Relaxed crystal structures

LiLuP2Se6 (P-31c), relaxed in r2SCAN+rVV10:
{"group": "P-31c", "cell": {"a": 6.507, "c": 13.451}, "sites": [["Lu", "2a", 0, 0, 0.25], ["Li", "2d", "2/3", "1/3", 0.25], ["P", "4f", "1/3", "2/3", 0.1672], ["Se", "12i", 0.3318, 0.343, 0.1206]]}

LuSiSe3 (R-3), relaxed in r2SCAN+rVV10:
{"group": "R-3", "cell": {"a": 6.639, "c": 20.219}, "sites": [["Lu", "6c", 0, 0, 0.3334], ["Si", "6c", 0, 0, 0.0559], ["Se", "18f", 0.3317, 0, 0.0868]]}

LiLuSiSe4 (Pmn21), relaxed in r2SCAN+rVV10:
{"group": "Pmn2_1", "cell": {"a": 7.688, "b": 6.891, "c": 6.479}, "sites": [["Lu", "2a", 0, 0.0489, 0.99], ["Si", "2a", 0, 0.6772, 0.3695], ["Li", "2a", 0, 0.3536, 0.6138], ["Se", "2a", 0, 0.6963, 0.7122], ["Se", "2a", 0, 0.3729, 0.2398], ["Se", "4b", 0.2324, 0.8425, 0.2248]]}

LuAl3Se6 (P-31c), relaxed in r2SCAN+rVV10:
{"group": "P-31c", "cell": {"a": 11.303, "c": 6.116}, "sites": [["Lu", "2c", "1/3", "2/3", 0.25], ["Al", "6h", 0.508, 0.492, 0.25], ["Se", "12i", 0.5555, 0.6837, 0.485]]}

LuAl3Se6 (P622), relaxed in r2SCAN+rVV10:
{"group": "P622", "cell": {"a": 11.491, "c": 6.042}, "sites": [["Lu", "2c", "1/3", "2/3", 0], ["Al", "3f", 0.5, 0, 0], ["Al", "3g", 0.5, 0, 0.5], ["Se", "12n", 0.549, 0.6808, 0.2478]]}

LuAl3Se6 (P-31c), relaxed in r2SCAN:
{"group": "P-31c", "cell": {"a": 11.496, "c": 6.129}, "sites": [["Lu", "2c", "1/3", "2/3", 0.25], ["Al", "6h", 0.5074, 0.4926, 0.25], ["Se", "12i", 0.5516, 0.6799, 0.4848]]}

LuAl3Se6 (P-31m), relaxed in r2SCAN+rVV10:
{"group": "P-31m", "cell": {"a": 6.705, "c": 13.018}, "sites": [["Lu", "2d", "1/3", "2/3", 0.5], ["Al", "6k", 0.3374, 0, 0.2095], ["Se", "6k", 0.3129, 0, 0.3846], ["Se", "6k", 0.6684, 0, 0.1286]]}

LuAl3Se6 (C2/m), relaxed in r2SCAN+rVV10:
{"group": "C2/m", "cell": {"a": 6.707, "b": 11.617, "c": 13.225, "beta": 99.74}, "sites": [["Lu", "4g", 0, 0.3334, 0], ["Al", "4i", 0.7606, 0, 0.2906], ["Al", "8j", 0.265, 0.1682, 0.2905], ["Se", "4i", 0.7249, 0, 0.1155], ["Se", "8j", 0.1952, 0.1568, 0.1154], ["Se", "4i", 0.1235, 0, 0.3702], ["Se", "8j", 0.1241, 0.3333, 0.3722]]}
